Relaxed crystal structures

PrCrO3 (Pnma), relaxed in r2SCAN+U:
{"group": "Pnma", "cell": {"a": 5.506, "b": 7.748, "c": 5.475}, "sites": [["Pr", "4c", 0.0373, 0.25, 0.4915], ["Cr", "4a", 0, 0, 0], ["O", "4c", 0.4856, 0.25, 0.5747], ["O", "8d", 0.2166, 0.5403, 0.7165]]}

Na4Cr5O10 (C2/m), relaxed in r2SCAN+U:
{"group": "C2/m", "cell": {"a": 5.119, "b": 14.734, "c": 5.612, "beta": 107.61}, "sites": [["Na", "4g", 0, 0.0951, 0], ["Na", "4g", 0, 0.3084, 0], ["Cr", "2c", 0, 0, 0.5], ["Cr", "4h", 0, 0.2013, 0.5], ["Cr", "4h", 0, 0.4004, 0.5], ["O", "4i", 0.2667, 0, 0.3147], ["O", "8j", 0.2253, 0.1004, 0.6858], ["O", "8j", 0.2346, 0.3008, 0.7001]]}

Sr3CrO5 (P4/ncc), relaxed in r2SCAN+U:
{"group": "P4/ncc", "origin": 2, "cell": {"a": 7.016, "c": 11.214}, "sites": [["Sr", "4c", 0.25, 0.25, 0.491], ["Sr", "8f", 0.9399, 0.0601, 0.25], ["Cr", "4b", 0.75, 0.25, 0], ["O", "4c", 0.25, 0.25, 0.2092], ["O", "16g", 0.3438, 0.9229, 0.9019]]}

Ca3CrO5 (P4/nmm), relaxed in r2SCAN+U:
{"group": "P4/nmm", "origin": 2, "cell": {"a": 7.102, "c": 5.16}, "sites": [["Ca", "2c", 0.25, 0.25, 0.4429], ["Ca", "4d", 0, 0, 0], ["Cr", "2b", 0.75, 0.25, 0.5], ["O", "2c", 0.25, 0.25, 0.8765], ["O", "8i", 0.25, 0.5552, 0.2879]]}

Sr3CrO5 (P4/nmm), relaxed in r2SCAN+U:
{"group": "P4/nmm", "origin": 2, "cell": {"a": 7.475, "c": 5.419}, "sites": [["Sr", "2c", 0.25, 0.25, 0.4524], ["Sr", "4d", 0, 0, 0], ["Cr", "2b", 0.75, 0.25, 0.5], ["O", "2c", 0.25, 0.25, 0.8968], ["O", "8i", 0.25, 0.5624, 0.3005]]}
